Relaxed point defects in CaTiO3 (I4/mcm)

Each is one defect in a periodic cell, named by the atoms that it adds and removes. Nearby atoms may have rearranged, and its site needn't be the most stable one. Unless it was free, the lattice is the bulk crystal's, which may come from another functional.

One interstitial Cl atom (Ca16ClO48Ti16, charge -1), loosely relaxed in r2SCAN:
81
Lattice="-10.7233 0 0 0 -10.7233 0 -5.3616 -5.3616 7.7777" pbc="T T T"
Ti -5.34 -10.716 0
Ti -8.085 -8.037 0.023
Ti -2.664 -2.665 0.016
Ti -10.727 -5.313 0.079
O -6.468 -3.776 0.103
O -9.635 -6.922 0.245
O -1.592 -6.368 0.226
O -4.25 -1.602 0.154
O -6.951 -1.088 0.162
O -6.842 -6.557 0.308
O -1.548 -1.105 0.27
Cl -4.153 -6.97 1.412
Ca -10.742 -2.523 1.778
Ca -2.719 -10.672 1.914
O -10.47 -10.619 1.936
O -5.289 -10.579 1.908
O -8.196 -8.441 1.926
Ca -7.951 -5.213 1.87
O -8.343 -2.705 1.947
O -2.322 -8.443 1.953
Ca -10.722 -8.152 1.985
O -10.762 -4.897 1.965
O -5.315 -4.917 2.008
O -2.676 -2.934 1.952
Ca -5.294 -2.655 1.962
Ca -8.093 -10.887 2.061
Ca -5.947 -8.466 2.124
Ca -2.44 -5.218 2.187
O -6.498 -12.233 3.588
O -11.865 -6.821 3.615
O -9.131 -6.386 3.593
O -11.772 -12.334 3.683
O -3.749 -11.762 3.725
O -6.504 -6.91 3.665
Ti -2.665 -8.065 3.813
Ti -5.371 -5.325 3.834
O -7.037 -4.262 3.803
Ti -13.424 -13.382 3.944
Ti -5.352 -10.774 3.95
Ti -10.755 -10.723 3.94
O -12.381 -9.715 3.889
Ti -10.678 -5.344 3.935
Ti -8.045 -13.404 3.963
O -9.118 -11.746 4.035
O -6.966 -9.581 4.008
O -4.313 -9.077 3.991
Ti -8.158 -8.012 3.96
O -9.739 -9.029 4.112
O -3.762 -6.384 4.082
O -4.294 -3.679 4.095
O -12.313 -4.217 4.197
O -9.599 -3.768 4.274
Ca -10.955 -13.341 5.732
Ca -5.413 -7.868 5.702
Ca -8.049 -5.266 5.732
O -7.551 -13.345 5.798
O -5.366 -11.004 5.825
Ca -13.437 -10.61 5.775
O -13.142 -8.005 5.8
O -8.043 -7.681 5.81
O -10.706 -5.714 5.828
O -5.681 -5.457 5.804
O -13.389 -12.988 5.851
Ca -7.911 -10.806 5.899
O -11.107 -10.697 5.85
Ca -13.295 -5.542 5.903
Ca -5.24 -13.429 5.967
Ca -10.729 -8.14 6.031
O -9.437 -12.186 6.819
O -14.502 -14.946 7.383
O -9.141 -9.591 7.521
O -6.427 -9.083 7.503
O -9.081 -14.973 7.587
O -11.823 -14.527 7.602
O -14.459 -9.668 7.634
O -14.981 -6.933 7.58
Ti -5.365 -16.037 7.713
Ti -8.033 -13.373 7.718
Ti -10.622 -10.82 7.748
O -6.349 -14.449 7.756
Ti -13.381 -8.066 7.776

One interstitial Cl atom (Ca16ClO48Ti16, charge +1), loosely relaxed in r2SCAN:
81
Lattice="-10.7233 0 0 0 -10.7233 0 -5.3616 -5.3616 7.7777" pbc="T T T"
Ti -2.646 -8.038 0.015
Ti -5.356 -5.342 0.047
O -1.077 -9.111 0.118
O -9.6 -6.964 0.146
O -1.603 -6.447 0.154
O -6.864 -1.121 0.154
O -6.481 -3.814 0.339
O -4.199 -1.574 0.289
O -1.415 -1.228 0.348
O -6.863 -6.535 0.379
Ca -5.35 -7.902 1.807
Ca -8.147 -5.203 1.836
Cl -9.677 -11.633 1.901
Ca -2.67 -10.631 1.864
Ca -7.454 -10.485 1.904
O -5.198 -10.301 1.92
O -2.989 -8.088 1.917
O -4.925 -5.367 1.947
O -10.697 -5.189 1.898
O -2.702 -3.1 1.943
O -8.547 -2.642 1.86
O -10.767 -10.311 1.999
O -8.111 -8.333 1.963
Ca -10.595 -8 1.981
Ca -11.064 -2.988 1.969
Ca -2.588 -5.511 2.114
Ca -5.264 -2.77 2.059
O -6.6 -12.138 3.439
O -6.905 -4.183 3.534
O -3.794 -11.845 3.618
O -11.879 -6.912 3.58
O -9.13 -6.459 3.635
O -11.822 -12.311 3.704
O -6.451 -6.923 3.677
O -12.403 -9.676 3.774
Ti -5.368 -5.349 3.835
Ti -5.303 -10.714 3.912
Ti -13.383 -8.059 3.948
Ti -8.063 -8.05 3.887
Ti -10.702 -5.417 3.929
Ti -2.696 -2.695 3.902
Ti -8.048 -13.304 3.952
Ti -10.792 -10.686 4.102
O -6.913 -9.575 4.116
O -9.664 -9.126 4.149
O -3.783 -6.473 4.142
O -12.262 -4.263 4.068
O -9.574 -3.843 4.104
O -4.278 -3.753 4.119
O -4.229 -9.183 4.247
O -9.246 -11.886 4.488
Ca -8.113 -5.245 5.567
Ca -10.789 -13.33 5.736
Ca -13.527 -10.66 5.7
Ca -5.537 -7.939 5.681
O -7.605 -13.427 5.759
O -13.335 -13.071 5.838
O -5.376 -11.129 5.787
O -12.931 -8.083 5.814
O -8.017 -7.645 5.844
O -10.698 -5.722 5.816
O -5.79 -5.329 5.798
O -11.199 -10.689 5.906
Ca -13.275 -5.469 5.93
Ca -5.265 -13.497 6
Ca -7.892 -10.798 5.958
Ca -10.618 -8.099 6.061
O -14.856 -6.907 7.127
O -9.212 -9.552 7.415
O -14.53 -14.968 7.503
O -9.058 -15.026 7.481
O -9.618 -12.31 7.517
O -6.467 -9.19 7.51
O -11.815 -14.542 7.605
O -14.48 -9.659 7.557
Ti -5.373 -5.375 7.609
Ti -16.055 -10.737 7.742
Ti -13.42 -8.005 7.695
Ti -13.372 -13.377 7.759
Ti -8.026 -8.047 7.76
Ti -10.592 -5.352 7.752

One interstitial Cl atom (Ca16ClO48Ti16, charge +3), loosely relaxed in r2SCAN:
81
Lattice="-10.7233 0 0 0 -10.7233 0 -5.3616 -5.3616 7.7777" pbc="T T T"
Ti -2.711 -7.986 0.022
O -9.611 -1.566 0.081
O -9.634 -6.951 0.158
O -6.891 -6.477 0.249
O -1.645 -6.429 0.152
O -6.416 -3.789 0.229
O -4.259 -1.579 0.233
O -6.941 -1.097 0.222
O -1.115 -9.103 0.259
O -1.519 -1.161 0.354
Ca -5.441 -7.899 1.765
Ca -8.175 -5.333 1.841
Ca -2.783 -10.609 1.851
O -10.39 -10.533 1.933
O -5.249 -10.291 1.938
O -3.071 -8 1.938
O -4.963 -5.383 1.931
O -10.686 -5.18 1.914
O -2.788 -3.092 1.934
Ca -11.217 -3.013 1.931
O -8.355 -2.863 1.921
Cl -9.375 -1.348 1.903
Ca -7.55 -10.388 1.98
O -8.061 -8.213 1.951
Ca -10.577 -8.052 2.038
Ca -5.247 -2.772 2.032
Ca -2.595 -5.488 2.108
O -6.514 -12.211 3.516
O -3.778 -11.806 3.637
O -12.32 -9.584 3.639
O -11.862 -6.902 3.622
O -6.911 -4.267 3.617
O -11.825 -12.279 3.652
O -6.386 -6.949 3.715
O -9.116 -6.431 3.711
Ti -5.327 -5.392 3.848
Ti -2.738 -13.392 3.9
O -9.145 -11.819 3.882
Ti -5.325 -10.716 3.897
Ti -8.04 -8.013 3.922
Ti -2.714 -8.01 3.869
Ti -10.701 -5.385 3.91
Ti -10.823 -10.646 3.958
O -12.252 -4.206 4.046
Ti -7.936 -2.743 3.966
O -6.897 -9.561 4.12
O -9.621 -9.096 4.115
O -4.307 -3.735 4.118
O -3.746 -6.416 4.17
O -9.557 -3.816 4.2
O -4.182 -9.171 4.266
Ca -10.886 -13.336 5.713
Ca -13.485 -10.673 5.676
Ca -8.121 -5.304 5.656
O -7.663 -13.345 5.798
O -13.373 -13.059 5.806
O -5.389 -11.088 5.802
O -11.072 -10.747 5.8
O -13.048 -7.981 5.847
Ca -5.491 -7.958 5.771
O -8.002 -7.655 5.846
O -10.744 -5.688 5.84
Ca -7.913 -10.801 5.865
Ca -13.226 -5.4 5.925
O -5.714 -5.424 5.86
Ca -5.269 -13.437 5.993
Ca -10.619 -8.08 5.963
O -14.558 -14.932 7.442
O -9.201 -9.577 7.381
O -9.082 -15.013 7.537
O -9.648 -12.331 7.469
O -14.483 -9.643 7.52
O -6.485 -9.174 7.542
O -11.86 -14.534 7.592
Ti -5.48 -15.977 7.696
Ti -13.416 -13.368 7.744
Ti -5.352 -10.728 7.731
Ti -13.26 -8.115 7.683
Ti -10.676 -10.742 7.774
Ti -8.069 -8.031 7.76
Ti -10.659 -5.35 7.758

One interstitial Cl atom (Ca16ClO48Ti16, charge +5), loosely relaxed in r2SCAN:
81
Lattice="-10.7233 0 0 0 -10.7233 0 -5.3616 -5.3616 7.7777" pbc="T T T"
Ti -8.089 -2.627 0.002
Ti -5.396 -0.063 0.011
Ti -10.633 -10.745 0.065
Ti -8.115 -8.098 0.051
Ti -2.565 -2.556 0.074
O -9.8 -6.995 0.193
O -4.3 -1.71 0.156
O -7.022 -1.032 0.165
O -0.98 -9.105 0.319
O -6.432 -3.647 0.272
O -7.071 -6.46 0.439
Cl -3.264 -5.766 0.424
O -1.558 -1.077 0.367
O -4.873 -5.335 1.711
O -10.303 -10.737 1.947
O -5.285 -10.455 1.907
O -8.202 -8.403 1.924
Ca -5.437 -8.04 1.934
O -2.925 -7.881 1.882
O -2.702 -3.072 1.921
Ca -10.817 -2.659 1.865
O -8.433 -2.648 1.939
Ca -2.763 -10.667 1.985
Ca -8.252 -5.245 2.022
O -10.844 -5.115 1.959
Ca -7.948 -10.771 2.058
Ca -5.21 -2.789 2.107
Ca -10.634 -8.073 2.154
Ca -2.662 -5.263 2.765
O -6.824 -4.159 3.513
O -11.873 -12.257 3.638
O -3.849 -11.89 3.649
O -12.215 -9.547 3.614
O -6.538 -6.842 3.601
O -6.615 -12.144 3.658
O -9.239 -6.543 3.69
Ti -5.331 -10.726 3.824
O -11.926 -6.836 3.8
Ti -8.037 -2.701 3.844
Ti -10.715 -10.736 3.884
O -6.796 -9.471 3.927
Ti -8.043 -8.013 3.897
Ti -2.682 -8.046 3.876
Ti -10.716 -5.348 3.928
Ti -13.395 -13.333 4.005
O -4.149 -9.23 4.073
Ti -5.439 -5.351 4.056
O -9.491 -3.921 4.137
O -4.183 -3.86 4.08
O -9.267 -11.963 4.226
O -9.536 -9.252 4.181
O -3.901 -6.544 4.219
O -12.195 -4.134 4.296
Ca -7.822 -10.723 5.433
Ca -13.553 -10.609 5.636
Ca -10.853 -13.359 5.656
Ca -5.454 -7.99 5.679
Ca -8.178 -5.374 5.689
O -7.663 -13.575 5.843
O -5.371 -10.962 5.812
O -7.975 -7.777 5.835
O -5.819 -5.347 5.847
Ca -5.249 -13.432 5.93
O -13.412 -12.968 5.858
O -11.185 -10.766 5.894
O -13.118 -8.106 5.869
Ca -10.72 -8.03 5.865
O -10.69 -5.658 5.88
Ca -13.271 -5.507 5.926
O -14.54 -14.978 7.382
O -9.004 -9.923 7.355
O -15.041 -6.975 7.496
O -11.79 -14.428 7.601
O -9.557 -12.206 7.606
O -7.302 -11.642 7.565
O -6.404 -9.081 7.587
O -9.053 -15.093 7.655
Ti -7.911 -13.719 7.712
O -14.424 -9.708 7.673
Ti -11.176 -10.658 7.767
Ti -15.991 -10.631 7.756

One interstitial Cl atom (Ca16ClO48Ti16, atomic moments summing to 0.9 μB), loosely relaxed in r2SCAN:
81
Lattice="-10.7233 0 0 0 -10.7233 0 -5.3616 -5.3616 7.7777" pbc="T T T"
Ti -5.357 -10.685 0.015
Ti -0.041 -5.335 0.041
O -0.897 -9.07 0.108
Ti -8.033 -7.987 0.067
O -6.442 -3.604 0.128
O -7.005 -1.003 0.145
O -1.581 -6.415 0.169
O -4.304 -1.625 0.155
O -9.627 -6.928 0.312
O -6.982 -6.372 0.341
O -1.547 -1.115 0.312
Cl -4.309 -6.99 0.868
Ca -10.812 -2.563 1.783
Ca -8.219 -5.207 1.884
O -8.369 -2.668 1.947
Ca -8.074 -10.82 2.037
Ca -2.711 -10.657 1.95
O -10.467 -10.637 1.991
O -5.292 -10.579 1.96
O -8.114 -8.396 2.004
O -2.467 -8.332 1.996
O -10.772 -4.955 1.979
O -5.129 -4.902 1.994
O -2.714 -2.952 1.97
Ca -5.307 -2.611 2.021
Ca -10.716 -8.139 2.051
Ca -2.61 -5.301 2.053
Ca -5.778 -8.402 2.246
O -7.03 -4.274 3.642
O -11.767 -12.353 3.717
O -6.503 -12.241 3.651
O -3.736 -11.783 3.744
O -11.811 -6.891 3.742
O -6.494 -6.886 3.736
O -9.161 -6.406 3.669
Ti -2.691 -8.054 3.816
Ti -5.405 -5.294 3.784
Ti -8.083 -13.396 3.908
Ti -2.714 -13.398 3.903
Ti -10.729 -10.752 3.899
O -12.305 -9.691 3.941
Ti -8.155 -8.002 3.947
O -3.77 -6.436 3.901
Ti -10.758 -5.325 3.909
O -9.059 -11.72 4
Ti -5.364 -10.797 3.973
O -6.9 -9.558 4.065
O -4.274 -9.127 4.075
O -9.678 -9.078 4.174
O -12.342 -4.25 4.161
O -9.604 -3.772 4.21
O -4.283 -3.705 4.154
O -7.376 -13.705 5.744
Ca -10.979 -13.383 5.731
Ca -5.469 -7.899 5.721
Ca -8.073 -5.292 5.654
Ca -13.463 -10.646 5.765
O -13.195 -7.942 5.841
O -8.024 -7.685 5.843
Ca -13.394 -5.49 5.845
O -5.622 -5.426 5.828
O -13.368 -13.033 5.899
O -5.329 -11.033 5.859
O -11.019 -10.846 5.934
Ca -7.939 -10.674 5.886
Ca -10.78 -7.968 5.906
O -10.732 -5.579 5.866
Ca -5.132 -13.428 6.033
O -8.995 -12.608 6.383
O -14.447 -14.972 7.509
O -9.164 -9.609 7.506
O -6.456 -9.11 7.526
O -14.463 -9.637 7.636
O -15.043 -6.953 7.607
O -8.985 -15.091 7.666
O -11.737 -14.413 7.722
Ti -7.917 -13.514 7.656
Ti -13.482 -7.979 7.75
Ti -5.362 -5.323 7.711
Ti -10.871 -10.513 7.77
Ti -8.085 -8.002 7.772

One interstitial Cl atom (Ca16ClO48Ti16, charge +2, atomic moments summing to 0.9 μB), loosely relaxed in r2SCAN:
81
Lattice="-10.7233 0 0 0 -10.7233 0 -5.3616 -5.3616 7.7777" pbc="T T T"
Ti -2.688 -8.017 0.026
O -1.605 -6.465 0.149
O -9.624 -6.959 0.177
O -6.896 -1.119 0.196
O -1.106 -9.167 0.287
O -6.862 -6.497 0.294
O -6.425 -3.781 0.268
O -4.209 -1.553 0.269
O -1.41 -1.23 0.423
Ca -2.755 -10.634 1.831
Ca -5.427 -7.885 1.786
Ca -8.162 -5.303 1.844
Ca -7.557 -10.379 1.902
O -5.261 -10.284 1.93
O -3.074 -8.01 1.929
O -4.96 -5.372 1.944
O -10.685 -5.172 1.906
O -2.775 -3.098 1.94
O -8.417 -2.895 1.87
Cl -9.365 -1.347 1.935
O -10.32 -10.504 2.002
O -8.064 -8.206 1.966
Ca -10.589 -8.088 2.03
Ca -11.209 -3.005 1.976
Ca -5.278 -2.749 2.043
Ca -2.607 -5.498 2.086
O -6.622 -12.153 3.453
O -3.822 -11.83 3.601
O -12.32 -9.598 3.596
O -11.89 -6.884 3.572
O -6.925 -4.22 3.593
O -11.859 -12.261 3.677
O -6.424 -6.919 3.724
O -9.129 -6.422 3.699
Ti -5.343 -5.367 3.847
Ti -2.746 -13.402 3.904
Ti -5.341 -10.706 3.892
Ti -8.061 -8.016 3.919
Ti -2.685 -8.036 3.872
Ti -10.711 -5.39 3.919
Ti -7.976 -13.403 3.985
Ti -10.788 -10.666 4.01
O -6.917 -9.556 4.116
O -9.648 -9.077 4.135
O -12.272 -4.219 4.056
O -4.312 -3.73 4.131
O -4.197 -9.192 4.246
O -3.773 -6.444 4.182
O -9.581 -3.814 4.153
O -9.245 -11.854 4.365
Ca -13.514 -10.656 5.634
Ca -8.129 -5.26 5.622
Ca -10.843 -13.306 5.702
Ca -5.505 -7.953 5.724
O -7.609 -13.427 5.801
O -13.371 -13.04 5.819
O -5.397 -11.118 5.787
O -11.164 -10.656 5.848
O -12.947 -8.086 5.798
O -10.747 -5.704 5.83
Ca -7.884 -10.793 5.928
O -7.996 -7.625 5.864
Ca -13.274 -5.437 5.949
O -5.78 -5.322 5.853
Ca -5.26 -13.485 6.034
Ca -10.599 -8.088 6.012
O -14.869 -6.891 7.29
O -9.192 -9.554 7.401
O -9.081 -15.014 7.521
O -14.534 -14.927 7.498
O -9.616 -12.3 7.467
O -14.465 -9.666 7.511
O -6.476 -9.188 7.536
O -11.844 -14.523 7.592
Ti -13.319 -8.085 7.631
Ti -13.405 -13.356 7.735
Ti -16.055 -10.727 7.738
Ti -5.416 -5.343 7.673
Ti -10.705 -10.709 7.772
Ti -8.054 -8.04 7.761
Ti -10.65 -5.343 7.751

One interstitial Cl atom (Ca16ClO48Ti16, charge +4, atomic moments summing to 0.9 μB), loosely relaxed in r2SCAN:
81
Lattice="-10.7233 0 0 0 -10.7233 0 -5.3616 -5.3616 7.7777" pbc="T T T"
Ti -2.714 -7.986 0.024
O -1.641 -6.427 0.139
O -9.602 -1.549 0.11
O -9.625 -6.938 0.159
O -6.889 -6.476 0.241
O -6.411 -3.787 0.231
O -4.256 -1.578 0.222
O -6.936 -1.093 0.206
O -1.113 -9.1 0.268
O -1.517 -1.164 0.346
Ca -5.43 -7.909 1.776
Ca -8.175 -5.341 1.838
O -10.412 -10.577 1.931
Ca -2.789 -10.619 1.851
O -5.251 -10.309 1.94
O -8.052 -8.198 1.95
O -3.06 -7.993 1.94
O -4.97 -5.389 1.927
O -10.694 -5.186 1.92
O -2.784 -3.072 1.932
O -8.339 -2.824 1.926
Cl -9.378 -1.347 1.905
Ca -7.529 -10.376 1.955
Ca -10.575 -8.043 2.036
Ca -11.232 -3.013 1.951
Ca -5.244 -2.761 2.031
Ca -2.603 -5.478 2.091
O -6.525 -12.206 3.525
O -3.782 -11.809 3.648
O -12.322 -9.586 3.635
O -11.86 -6.903 3.625
O -6.915 -4.274 3.605
O -11.831 -12.283 3.674
O -6.389 -6.953 3.727
O -9.125 -6.445 3.714
O -9.16 -11.844 3.844
Ti -5.321 -5.394 3.844
Ti -2.751 -13.402 3.902
Ti -5.314 -10.699 3.902
Ti -8.028 -8.016 3.916
Ti -2.716 -8.007 3.868
Ti -10.706 -5.388 3.904
Ti -10.852 -10.651 3.978
O -12.254 -4.21 4.036
Ti -7.912 -2.755 3.982
O -6.894 -9.568 4.107
O -9.616 -9.134 4.076
O -4.312 -3.738 4.111
O -3.74 -6.417 4.165
O -9.552 -3.807 4.167
O -4.181 -9.173 4.265
Ca -10.88 -13.36 5.718
Ca -13.499 -10.678 5.701
Ca -8.129 -5.311 5.668
O -7.668 -13.344 5.802
O -13.376 -13.084 5.818
O -5.385 -11.067 5.812
O -11.074 -10.736 5.806
O -13.043 -7.989 5.842
Ca -5.487 -7.97 5.775
O -8.007 -7.673 5.837
O -10.741 -5.667 5.831
Ca -7.914 -10.789 5.864
Ca -10.606 -8.075 5.94
Ca -13.233 -5.379 5.925
O -5.71 -5.425 5.853
Ca -5.261 -13.427 5.987
O -9.201 -9.574 7.38
O -9.08 -15.008 7.545
O -14.564 -14.942 7.483
O -9.65 -12.328 7.472
O -11.858 -14.532 7.603
O -14.487 -9.611 7.557
O -6.488 -9.165 7.556
Ti -5.5 -15.974 7.676
Ti -5.359 -10.723 7.737
Ti -13.24 -8.109 7.667
Ti -10.649 -16.068 7.756
Ti -13.409 -13.366 7.751
Ti -10.671 -10.742 7.777
Ti -8.078 -8.045 7.753

One O vacancy (Ca16O47Ti16, charge +2), relaxed in r2SCAN:
79
Lattice="-10.7233 0 0 0 -10.7233 0 -5.3616 -5.3616 7.7777" pbc="T T T"
Ti -7.877 -8.106 0.014
Ti -8.023 -2.701 0.001
Ti -2.729 -2.675 0.002
Ti -0.002 -0.01 0.001
O -6.374 -9.049 0.095
O -4.296 -6.967 0.078
O -7.061 -6.371 0.148
O -1.622 -1.073 0.163
O -6.998 -1.032 0.221
O -1.455 -6.501 0.255
Ca -2.696 -10.688 1.937
O -10.563 -10.607 1.925
O -8.413 -7.997 1.865
O -10.498 -5.269 1.924
O -5.244 -5.157 1.935
O -2.8 -2.867 1.913
O -8.186 -2.848 1.95
Ca -10.672 -2.67 1.943
Ca -8.089 -10.699 1.996
O -5.182 -10.587 1.957
Ca -10.82 -8.17 2.009
O -2.808 -8.221 1.965
Ca -5.221 -8.11 2.013
Ca -8.047 -5.358 2.03
Ca -2.748 -5.365 1.957
Ca -5.328 -2.706 1.955
O -6.458 -6.957 3.623
O -11.769 -12.368 3.72
O -6.427 -12.339 3.727
O -11.791 -6.977 3.732
O -3.709 -11.792 3.809
O -9.089 -11.773 3.865
Ti -10.732 -10.756 3.902
Ti -5.333 -10.76 3.877
O -12.321 -9.668 3.864
O -6.959 -9.64 3.861
Ti -13.402 -8.054 3.91
Ti -8.076 -8.014 3.892
O -3.77 -6.452 3.867
Ti -10.734 -5.356 3.882
Ti -5.372 -5.359 3.863
O -12.367 -4.321 3.88
Ti -13.403 -2.691 3.896
Ti -8.071 -2.689 3.872
O -9.116 -6.395 4
O -6.984 -4.279 3.96
O -9.651 -9.114 4.052
O -4.283 -9.134 4.145
O -9.686 -3.723 4.063
O -4.294 -3.749 4.055
Ca -8.031 -10.746 5.746
Ca -5.504 -13.482 5.753
O -10.85 -10.899 5.83
Ca -13.385 -10.737 5.76
Ca -10.762 -7.996 5.8
O -13.234 -7.9 5.843
O -7.873 -7.899 5.815
Ca -5.409 -7.915 5.782
O -5.498 -5.518 5.813
Ca -13.42 -5.42 5.805
Ca -10.702 -13.365 5.854
O -13.31 -13.195 5.865
O -7.949 -13.203 5.852
O -5.346 -11.069 5.91
O -10.938 -5.459 5.866
Ca -7.989 -5.397 5.852
O -14.523 -14.884 7.549
O -9.115 -15.025 7.597
O -14.412 -9.75 7.627
O -9.059 -9.692 7.566
O -6.36 -9.054 7.717
O -15.006 -6.983 7.746
O -6.443 -14.491 7.752
Ti -8.052 -13.406 7.773
Ti -10.739 -10.705 7.777
Ti -5.424 -10.563 7.772
O -11.732 -9.056 7.755
O -9.684 -7.008 7.755
Ti -10.713 -5.412 7.771

One O vacancy (Ca16O47Ti16, charge +2), relaxed in HSE06:
79
Lattice="-10.7233 0 0 0 -10.7233 0 -5.3616 -5.3616 7.7777" pbc="T T T"
Ti -7.873 -8.115 0.011
Ti -8.027 -2.701 0
Ti -2.734 -2.673 0.004
Ti -0.003 -0.004 0.002
O -6.391 -9.063 0.099
O -4.277 -6.953 0.081
O -7.044 -6.39 0.161
O -6.974 -1.053 0.243
O -1.605 -1.088 0.182
O -1.436 -6.516 0.277
Ca -2.693 -10.691 1.95
O -10.561 -10.594 1.927
O -8.407 -8.013 1.861
O -10.487 -5.258 1.926
O -5.236 -5.148 1.934
O -8.188 -2.857 1.95
O -2.815 -2.87 1.907
Ca -10.669 -2.662 1.949
Ca -5.335 -2.707 1.947
Ca -8.091 -10.706 2.002
O -5.165 -10.582 1.956
Ca -10.819 -8.17 2.016
O -2.813 -8.233 1.966
Ca -5.219 -8.107 2.016
Ca -8.043 -5.367 2.032
Ca -2.749 -5.364 1.963
O -6.478 -6.938 3.61
O -11.789 -12.343 3.699
O -6.444 -12.319 3.709
O -11.81 -6.958 3.719
O -3.728 -11.807 3.811
O -9.107 -11.79 3.858
Ti -10.732 -10.754 3.907
Ti -5.335 -10.757 3.867
O -12.305 -9.65 3.875
O -6.949 -9.631 3.856
Ti -13.405 -8.055 3.91
Ti -8.074 -8.019 3.904
O -3.788 -6.469 3.861
Ti -10.73 -5.357 3.882
Ti -5.372 -5.359 3.864
O -12.345 -4.301 3.871
Ti -13.403 -2.69 3.894
Ti -8.071 -2.691 3.871
O -9.132 -6.416 4.006
O -6.968 -4.265 3.96
O -9.629 -9.134 4.074
O -4.273 -3.769 4.066
O -9.664 -3.743 4.081
O -4.268 -9.152 4.156
Ca -5.503 -13.481 5.743
Ca -8.045 -10.743 5.735
O -10.854 -10.911 5.83
Ca -13.394 -10.738 5.759
Ca -10.77 -8 5.8
O -13.233 -7.884 5.843
O -7.859 -7.892 5.815
Ca -5.402 -7.919 5.788
O -5.504 -5.53 5.812
Ca -13.426 -5.414 5.792
Ca -7.99 -5.396 5.847
Ca -10.689 -13.369 5.851
O -13.289 -13.192 5.863
O -7.94 -13.191 5.854
O -5.37 -11.062 5.914
O -10.95 -5.466 5.869
O -14.537 -14.865 7.531
O -9.077 -9.67 7.55
O -9.132 -15.003 7.576
O -14.433 -9.733 7.609
O -6.458 -14.503 7.75
O -11.75 -9.073 7.749
O -6.378 -9.073 7.727
O -9.671 -6.994 7.747
Ti -8.048 -13.408 7.772
Ti -10.738 -10.707 7.776
Ti -5.433 -10.557 7.774
O -14.993 -6.965 7.755
Ti -10.711 -5.416 7.765

One O vacancy (Ca16O47Ti16, charge +1, atomic moments summing to 0.9 μB), loosely relaxed in HSE06:
79
Lattice="-10.7233 0 0 0 -10.7233 0 -5.3616 -5.3616 7.7777" pbc="T T T"
Ti -8.033 -2.687 0.004
Ti -2.753 -2.646 0.016
Ti -7.857 -8.123 0.057
O -7.071 -6.385 0.14
Ti -0.109 -5.195 0.065
O -1.612 -1.087 0.173
O -6.423 -9.12 0.334
O -4.245 -6.909 0.294
O -1.36 -6.61 0.336
O -1.111 -3.753 0.316
O -9.597 -1.545 0.263
O -6.886 -1.151 0.326
Ca -5.483 -2.6 1.812
O -4.964 -10.754 1.935
Ca -8.187 -10.63 1.863
O -10.731 -10.371 1.927
O -2.673 -8.422 1.941
Ca -10.863 -8.022 1.945
O -8.489 -7.957 1.864
O -10.313 -5.405 1.913
Ca -2.812 -5.282 1.853
O -5.379 -4.975 1.926
O -8.029 -3.055 1.938
O -3.085 -2.664 1.911
Ca -2.586 -10.799 2.098
Ca -5.168 -8.162 2.106
Ca -7.97 -5.439 2.093
Ca -10.587 -2.733 2.093
O -6.542 -6.866 3.528
O -11.899 -12.225 3.57
O -9.171 -11.847 3.597
O -6.919 -9.603 3.605
O -3.823 -6.487 3.595
O -12.287 -4.217 3.595
O -6.459 -12.312 3.695
O -11.843 -6.92 3.717
Ti -2.692 -13.405 3.898
Ti -10.716 -10.733 3.892
Ti -5.341 -10.745 3.863
Ti -8.024 -8.034 3.932
Ti -2.694 -8.036 3.907
Ti -10.728 -5.354 3.911
Ti -5.371 -5.364 3.868
Ti -8.049 -2.689 3.875
O -3.78 -11.836 4.121
O -12.249 -9.572 4.139
O -4.27 -9.14 4.106
O -9.636 -3.766 4.067
O -9.548 -9.208 4.169
O -9.178 -6.491 4.191
O -6.913 -4.233 4.182
O -4.194 -3.848 4.195
Ca -8.1 -10.658 5.643
Ca -5.573 -13.357 5.654
Ca -10.857 -7.94 5.679
Ca -13.519 -5.288 5.68
O -8.064 -13.013 5.837
O -10.712 -11.1 5.825
O -7.634 -8.067 5.812
O -13.43 -7.672 5.835
O -5.343 -5.744 5.817
O -11.131 -5.311 5.839
Ca -10.6 -13.485 5.947
O -13.089 -13.345 5.866
O -5.641 -10.858 5.908
Ca -13.249 -10.773 5.858
Ca -7.921 -5.46 5.927
Ca -5.239 -8.089 5.968
O -9.209 -14.915 7.445
O -9.616 -6.944 7.433
O -14.542 -14.859 7.549
O -6.506 -14.556 7.458
O -14.55 -9.634 7.457
O -11.811 -9.137 7.478
O -9.091 -9.663 7.565
Ti -8.05 -13.432 7.774
Ti -10.718 -10.706 7.766
Ti -10.698 -5.408 7.764
Ti -5.378 -5.356 7.766
